Relaxed surfaces of Ta3C2As2 (R-3m)

Miller indices refer to the conventional cell with roughly a = 3.2 Å, c = 33.4 Å. A slab's termination, or an adsorbate's site, needn't be the most stable one. Unless it was free, the lattice is the bulk crystal's, which may come from another functional.

A (0001) slab (2 As, 2 C and 3 Ta atoms), relaxed in r2SCAN:
7
Lattice="3.2997 0 0 -1.6498 2.8576 0 0 0 23.2045" pbc="T T F"
As 0 0 7.231
Ta 0 1.905 9.225
C 0 0 10.348
Ta 1.65 0.953 11.602
C 0 1.905 12.856
Ta 0 0 13.979
As 0 1.905 15.974
